Relaxed structures: amorphous Al85Y15 oxide

A learned potential made each cell by melting and quenching, and DFT then relaxed it at 0 K.

A cell of the glass, with its volume free (Al34O60Y6), relaxed in r2SCAN+rVV10:
100
Lattice="10.4563 0 0 0 10.4563 0 0 0 10.4563" pbc="T T T"
Al 6.209 6.806 0.04
O 9.138 8.325 0.092
Y 6.203 0.214 0.162
O 8.452 0.798 0.245
O 5.763 8.506 0.228
Al 5.596 3.739 0.311
O 4.37 6.401 0.292
Al 9.693 10.007 0.324
Al 8.69 2.53 0.446
Al 2.525 2.664 0.434
O 2.315 0.963 0.58
O 2.544 8.821 0.748
O 9.779 5.485 1.035
Y 0.585 7.421 1.021
Al 4.264 8.198 1.104
O 1.964 5.615 1.24
Al 0.593 4.225 1.29
Al 8.078 5.276 1.543
O 7.581 3.445 1.598
O 9.963 2.766 1.732
O 7.087 6.736 1.767
Al 2.769 10.271 1.809
O 4.887 4.237 1.945
Al 3.638 5.613 1.926
O 4.451 9.835 1.953
O 2.028 3.217 2.087
O 10.226 9.82 2.056
O 5.778 1.568 2.195
O 4.15 7.196 2.573
O 7.094 9.568 2.593
Al 5.704 0.017 3.007
Al 5.265 2.966 3.102
Al 7.157 7.908 3.105
O 2.258 0.375 3.319
Al 8.11 3.324 3.327
O 8.613 5.004 3.335
O 0.861 7.758 3.41
Y 0.264 1.389 3.452
Al 9.997 8.932 3.634
Al 2.532 3.649 3.737
O 3.113 5.283 3.676
O 8.723 7.648 3.969
O 3.857 2.5 4.067
O 6.532 3.45 4.182
Al 4.367 6.666 4.263
O 8.905 2.251 4.425
O 5.876 7.736 4.371
Al 3.355 0.838 4.573
O 1.08 3.256 4.598
O 4.875 10.415 4.559
Al 8.968 6.006 4.74
O 10.357 10.099 4.856
Al 1.408 7.185 4.952
O 3.134 7.508 5.237
O 0.265 5.808 5.285
O 5.059 5.398 5.351
Al 5.753 9.113 5.476
O 7.256 9.827 5.703
Al 6.443 4.303 5.757
O 2.31 0.893 5.925
O 7.843 5.374 5.954
Al 0.894 4.269 6.08
Al 8.796 2.367 6.175
O 2.811 3.858 6.426
O 7.193 2.843 6.742
O 1.19 7.817 6.693
O 9.921 3.525 6.846
Al 4.115 5.033 6.778
O 4.752 8.919 6.89
Al 2.737 2.164 7.045
Al 3.134 8.043 7.012
O 9.13 0.998 7.124
Y 0.491 10.219 7.163
Al 7.842 10.267 7.235
O 4.367 1.621 7.443
O 5.487 4.202 7.538
O 3.53 6.416 7.671
O 1.103 4.948 7.847
Al 0.586 6.656 7.936
O 8.938 9.1 7.897
Al 5.947 2.31 7.983
O 2.675 9.529 8.006
Al 4.55 10.326 7.986
O 1.37 2.015 8.103
O 6.406 0.377 8.191
O 9.379 6.434 8.233
Y 7.819 4.942 8.311
Al 0.27 3.358 8.57
O 7.028 7.009 8.934
Al 8.568 7.814 8.958
O 9.135 3.391 9.419
O 1.324 7.106 9.44
Y 2.718 5.439 9.524
O 0.575 10.085 9.616
O 4.188 0.014 9.686
O 6.306 2.481 9.736
Al 2.365 10.042 9.731
O 1.216 3.636 10.143
O 3.878 3.53 10.178
O 6.768 5.055 10.418

A cell of the glass, with its volume free (Al34O60Y6), relaxed in r2SCAN+rVV10:
100
Lattice="10.4278 0 0 0 10.4278 0 0 0 10.4278" pbc="T T T"
O 8.954 8.727 0.033
Al 7.524 7.512 0.121
Al 3.604 1.934 0.28
O 1.768 6.802 0.304
Al 0.358 8.011 0.268
O 4.691 0.552 0.514
O 7.392 5.711 0.547
Al 5.606 9.518 0.53
O 1.256 9.58 0.64
O 7.02 0.191 0.759
Al 8.68 2.673 0.986
O 2.589 4.575 0.977
O 1.903 1.836 1.15
Al 8.646 10.097 1.092
O 9.63 1.141 1.154
O 4.286 8.527 1.214
Y 5.395 4.291 1.417
Al 1.216 3.438 1.527
O 7.049 2.709 1.645
Al 2.716 9.241 1.644
O 10.043 7.145 1.681
Al 5.904 1.334 1.775
O 6.751 8.123 1.799
Al 2.519 6.155 1.951
O 4.395 2.399 2.098
O 9.821 3.576 2.052
O 4.279 6.057 2.265
Al 5.144 7.529 2.409
Y 8.657 5.452 2.484
O 2.169 7.882 2.67
O 8.694 9.737 2.797
O 3.153 10.417 2.81
O 2.018 3.276 3.13
O 6.189 0.395 3.311
Al 3.021 1.752 3.266
O 6.679 5.055 3.333
O 1.302 5.641 3.253
Al 0.5 7.274 3.261
Al 7.071 9.254 3.406
Y 9.791 1.131 3.634
O 5.516 8.207 3.99
O 9.368 6.655 4.132
O 1.466 1.071 4.25
Al 1.262 4.205 4.432
O 7.893 2.058 4.461
O 0.44 8.652 4.484
O 4.265 1.634 4.663
Y 2.436 9.573 4.716
Al 6.158 1.539 4.802
O 10.329 3.071 4.902
Al 6.624 4.741 5.045
O 7.845 8.98 5.042
Al 9.346 8.084 5.126
O 2.37 3.175 5.611
Al 5.039 7.579 5.565
Al 8.77 2.862 5.75
O 5.853 3.255 5.672
O 8.292 4.621 5.704
O 0.91 5.269 5.933
O 5.645 5.96 5.906
O 3.339 7.849 5.859
O 9.956 0.816 5.989
Al 1.125 1.764 5.956
Al 4.092 2.779 6.047
O 6.528 0.749 6.366
Al 9.648 5.538 6.495
Al 7.166 9.624 6.525
O 2.087 0.313 6.644
O 9.457 7.316 6.7
O 5.912 8.469 6.857
Al 1.977 4.253 7.077
O 3.828 4.252 7.134
O 4.351 1.695 7.464
O 8.518 2.346 7.473
O 0.86 2.9 7.493
Al 5.088 5.364 7.534
Al 9.367 0.757 7.621
O 8.467 9.643 7.747
Y 2.303 7.551 7.823
Al 3.196 0.495 7.973
O 9.452 4.849 8.122
Y 6.216 2.467 8.304
O 6.485 4.648 8.304
O 1.904 5.479 8.343
Al 9.194 8.087 8.316
O 4.388 6.714 8.365
Al 5.112 8.277 8.402
O 3.701 9.285 8.447
Al 9.974 3.172 8.733
O 0.42 8.11 8.875
O 8.1 6.891 8.959
O 10.198 1.173 9.1
Al 7.978 5.094 9.195
O 2.529 1.155 9.424
O 6.213 8.482 9.705
O 8.401 3.357 9.824
O 4.837 3.065 10.013
Al 1.683 5.17 9.998
O 0.579 3.798 10.163
Al 1.008 0.842 10.36
